Relaxed point defects in La2Se3 (Pnma)

Each is one defect in a periodic cell, named by the atoms that it adds and removes. Nearby atoms may have rearranged, and its site needn't be the most stable one. Unless it was free, the lattice is the bulk crystal's, which may come from another functional.

One interstitial H atom (HLa32Se48, charge +1), loosely relaxed in r2SCAN:
81
Lattice="7.9654 -8.6191 0 7.9654 8.6191 0 0 0 16.5593" pbc="T T T"
La 5.843 -5.398 0.704
La 5.862 -1.097 0.725
La 13.82 -1.089 0.719
La 5.865 3.22 0.726
Se 8.985 -5.397 1.101
Se 1.017 -1.092 1.108
Se 8.978 -1.099 1.127
Se 8.977 3.221 1.128
Se 4.053 -3.241 1.825
Se 12.032 -3.246 1.824
Se 4.065 1.061 1.811
Se 12.012 1.062 1.811
La 1.165 1.072 3.291
La 9.108 -3.267 3.381
La 9.083 1.056 3.387
La 9.102 5.388 3.393
Se 6.77 -5.406 3.607
Se 14.758 -1.061 3.643
Se 6.789 3.226 3.647
Se 6.787 -1.11 3.65
Se 10.739 3.224 4.647
Se 10.775 -5.425 4.68
Se 10.744 -1.11 4.657
Se 2.777 -1.049 4.685
La 13.008 1.069 4.834
La 5.105 -3.253 4.875
La 5.122 1.061 4.888
La 5.125 5.384 4.878
Se 7.944 -7.446 6.389
H 7.845 -5.916 6.368
Se 8.074 -3.379 6.485
Se 8.054 1.046 6.477
Se 8.08 5.439 6.489
Se 5.038 -1.117 7.164
Se 12.978 -1.064 7.156
Se 5.076 3.233 7.165
Se 12.933 3.203 7.164
La 1.975 -1.129 7.634
La 9.842 -1.096 7.574
La 9.827 3.215 7.568
La 10.029 -5.349 7.659
La 6.12 -3.274 9.01
La 6.14 1.053 9.011
La 6.146 5.398 9.005
La 13.987 1.069 9.057
Se 10.991 -3.218 9.425
Se 3.018 1.057 9.406
Se 10.918 1.056 9.42
Se 10.961 5.369 9.412
Se 7.923 -5.434 10.073
Se 7.914 -1.117 10.086
Se 7.913 3.224 10.097
Se 7.921 7.574 10.061
La 10.854 -5.402 11.72
La 2.886 -1.099 11.711
La 10.836 -1.087 11.705
La 10.82 3.212 11.696
Se 5.187 -3.259 11.918
Se 5.192 1.059 11.919
Se 13.133 1.064 11.944
Se 5.2 5.38 11.921
Se 9.167 -3.253 12.927
Se 1.205 1.059 12.923
Se 9.155 1.058 12.936
Se 9.16 5.378 12.927
La 6.856 -5.401 13.175
La 6.85 -1.098 13.183
La 14.819 -1.092 13.186
La 6.852 3.219 13.184
Se 3.925 -1.101 14.752
Se 11.887 -1.086 14.759
Se 3.927 3.223 14.75
Se 11.878 3.215 14.755
Se 6.968 -3.249 15.442
Se 14.937 1.063 15.443
Se 6.966 5.374 15.448
Se 6.961 1.059 15.451
La 10.094 -3.239 15.84
La 2.136 1.061 15.823
La 10.085 5.366 15.845
La 10.077 1.062 15.852

One interstitial H atom (HLa64Se96, charge -1), relaxed in r2SCAN:
161
Lattice="0 17.2382 0 15.9309 8.6191 0 0 8.6191 -16.5593" pbc="T T T"
La 13.812 16.157 -15.852
La 5.857 20.471 -15.853
La 13.816 20.466 -15.855
La 5.857 24.779 -15.853
La 13.815 24.786 -15.855
La 13.811 29.095 -15.852
La 5.839 11.854 -15.828
La 5.84 16.159 -15.828
Se 0.998 11.849 -15.454
Se 0.998 16.165 -15.454
Se 1.001 20.478 -15.45
Se 8.96 16.161 -15.428
Se 8.977 20.469 -15.442
Se 1.001 24.774 -15.45
Se 8.977 24.782 -15.442
Se 8.96 29.09 -15.429
Se 4.025 14.006 -14.771
Se 4.056 18.336 -14.785
Se 12.02 18.312 -14.758
Se 4.06 22.625 -14.762
Se 12.022 22.626 -14.768
Se 4.057 26.915 -14.784
Se 12.019 26.94 -14.759
Se 12.016 31.245 -14.76
La 1.106 9.676 -13.173
La 1.126 14.007 -13.17
La 1.105 18.338 -13.175
La 9.077 18.305 -13.155
La 1.121 22.626 -13.166
La 9.095 22.625 -13.168
La 9.077 26.946 -13.155
La 9.031 14.006 -13.134
Se 6.741 11.877 -12.905
Se 6.742 16.14 -12.905
Se 14.733 16.152 -12.928
Se 6.778 20.477 -12.929
Se 14.735 20.469 -12.943
Se 6.779 24.777 -12.929
Se 14.735 24.785 -12.944
Se 14.733 29.102 -12.928
Se 2.807 11.773 -12.005
Se 2.806 16.243 -12.005
Se 10.756 16.156 -11.918
Se 2.798 20.48 -11.928
Se 10.76 20.468 -11.927
Se 2.798 24.774 -11.927
Se 10.76 24.785 -11.927
Se 10.755 29.096 -11.917
La 5.111 9.702 -11.682
La 13.063 14.007 -11.677
La 5.11 18.314 -11.682
La 13.08 18.318 -11.674
La 5.104 22.627 -11.677
La 13.072 22.626 -11.68
La 13.08 26.934 -11.674
La 4.929 14.009 -11.538
Se 15.912 22.626 -10.151
Se 0.078 5.388 -10.088
Se 0.093 9.741 -10.099
Se 8.059 9.687 -10.089
Se 8.051 14.007 -10.059
Se 0.092 18.275 -10.1
Se 8.059 18.327 -10.09
Se 8.042 22.626 -10.094
H 3.011 14.008 -10.022
Se 5.056 11.806 -9.385
Se 5.056 16.207 -9.385
Se 12.966 16.166 -9.401
Se 4.996 20.472 -9.405
Se 12.946 20.465 -9.407
Se 4.995 24.779 -9.405
Se 12.946 24.784 -9.407
Se 12.966 29.083 -9.401
La 1.984 12.009 -9.102
La 1.983 16.005 -9.103
La 1.866 7.575 -9.01
La 9.841 11.848 -8.996
La 9.84 16.165 -8.996
La 1.867 20.44 -9.01
La 9.841 20.474 -9
La 9.841 24.777 -9
La 6.1 9.681 -7.553
La 14.07 14.004 -7.573
La 6.099 18.329 -7.553
La 14.1 18.336 -7.579
La 6.097 22.624 -7.57
La 14.072 22.624 -7.575
La 14.099 26.912 -7.579
La 6.115 14.005 -7.549
Se 2.975 5.388 -7.181
Se 2.979 9.723 -7.181
Se 10.954 9.692 -7.163
Se 10.951 14.007 -7.164
Se 2.98 18.291 -7.181
Se 10.955 18.321 -7.163
Se 10.948 22.625 -7.162
Se 3.001 14.006 -7.071
Se 7.904 11.842 -6.465
Se 7.903 16.168 -6.465
Se 15.866 16.16 -6.481
Se 7.903 20.482 -6.47
Se 15.872 20.493 -6.479
Se 7.903 24.767 -6.469
Se 15.871 24.755 -6.48
Se 15.866 29.088 -6.481
La 2.856 7.547 -4.913
La 2.86 11.85 -4.895
La 10.83 11.848 -4.89
La 2.86 16.165 -4.899
La 10.829 16.164 -4.89
La 2.856 20.467 -4.912
La 10.826 20.471 -4.888
La 10.827 24.778 -4.888
Se 5.168 5.386 -4.651
Se 13.146 9.695 -4.652
Se 13.146 18.316 -4.652
Se 5.174 9.688 -4.639
Se 5.198 14.005 -4.623
Se 13.143 14.005 -4.648
Se 5.174 18.323 -4.639
Se 13.132 22.624 -4.646
Se 1.191 5.387 -3.651
Se 1.189 9.69 -3.645
Se 9.159 9.692 -3.638
Se 1.194 14.006 -3.626
Se 9.163 14.005 -3.641
Se 1.189 18.32 -3.645
Se 9.157 18.318 -3.638
Se 9.155 22.625 -3.631
La 6.838 7.537 -3.391
La 6.846 11.846 -3.397
La 14.812 11.85 -3.403
La 6.845 16.165 -3.396
La 14.812 16.163 -3.403
La 6.838 20.476 -3.391
La 14.815 20.476 -3.413
La 14.814 24.776 -3.412
Se 3.91 3.233 -1.816
Se 3.909 7.542 -1.816
Se 11.869 7.54 -1.808
Se 11.873 11.848 -1.814
Se 3.914 11.853 -1.811
Se 3.914 16.161 -1.812
Se 11.873 16.166 -1.814
Se 11.869 20.473 -1.808
Se 6.954 5.387 -1.114
Se 6.962 9.688 -1.12
Se 14.923 9.691 -1.13
Se 6.969 14.006 -1.124
Se 14.92 14.007 -1.13
Se 6.961 18.324 -1.119
Se 14.922 18.322 -1.13
Se 14.919 22.626 -1.128
La 2.115 5.387 -0.723
La 2.117 9.697 -0.724
La 10.077 9.694 -0.713
La 2.115 14.007 -0.721
La 10.082 14.007 -0.72
La 2.117 18.317 -0.723
La 10.076 18.32 -0.714
La 10.073 22.626 -0.703
